Relaxed point defects in N27Sc6Ti20Ir (Fm-3m)

Each is one defect in a periodic cell, named by the atoms that it adds and removes. Nearby atoms may have rearranged, and its site needn't be the most stable one. Unless it was free, the lattice is the bulk crystal's, which may come from another functional.

One N vacancy (IrN26Sc6Ti20), relaxed in r2SCAN:
53
Lattice="6.4362 0 -6.4362 -6.4362 -6.4362 0 0 6.4362 -6.4362" pbc="T T T"
Sc 0.004 0 -10.7
N 2.181 0 -10.676
Ti 2.172 2.178 -10.695
Ti 4.236 4.24 -10.676
N 6.427 4.235 -10.672
N -2.131 -2.122 -8.558
Ti 0.002 -2.142 -8.578
N 2.129 -2.134 -8.57
Ti -2.142 0 -8.636
Ti 2.148 0 -8.591
N -2.131 2.122 -8.558
Ti 0.002 2.142 -8.578
N 2.129 2.134 -8.57
Ti 4.236 2.196 -8.632
N 6.427 2.201 -8.637
Ti 2.172 4.259 -8.614
N -0.036 0 -8.545
Sc 0.004 -4.264 -6.436
N 2.181 -4.24 -6.436
Ti -2.142 -2.2 -6.436
Ti 2.148 -2.155 -6.436
N -0.036 -2.108 -6.436
N -6.434 0 -6.436
Sc -4.289 0 -6.436
Ir -0.211 0 -6.436
N 2.111 0 -6.436
Sc 4.274 0 -6.436
N -0.036 2.108 -6.436
Ti -2.142 2.2 -6.436
Ti 2.148 2.155 -6.436
N 4.242 2.193 -6.436
N 2.181 4.24 -6.436
Sc 0.004 4.264 -6.436
Ti -4.265 -2.178 -4.259
N -2.131 -2.122 -4.314
Ti 0.002 -2.142 -4.295
N 2.129 -2.134 -4.302
N -0.036 0 -4.328
Ti 2.148 0 -4.281
N -2.131 2.122 -4.314
Ti 0.002 2.142 -4.295
N 2.129 2.134 -4.302
Ti -2.201 -4.24 -4.24
N -0.009 -4.235 -4.235
Ti -2.142 0 -4.237
N 4.242 0 -4.243
Ti -4.265 -4.259 -2.178
Ti -2.201 -2.196 -2.196
N -0.009 -2.201 -2.201
N -2.194 0 -2.193
Sc 0.004 0 -2.172
N 2.181 0 -2.196
N -2.194 -2.193 0
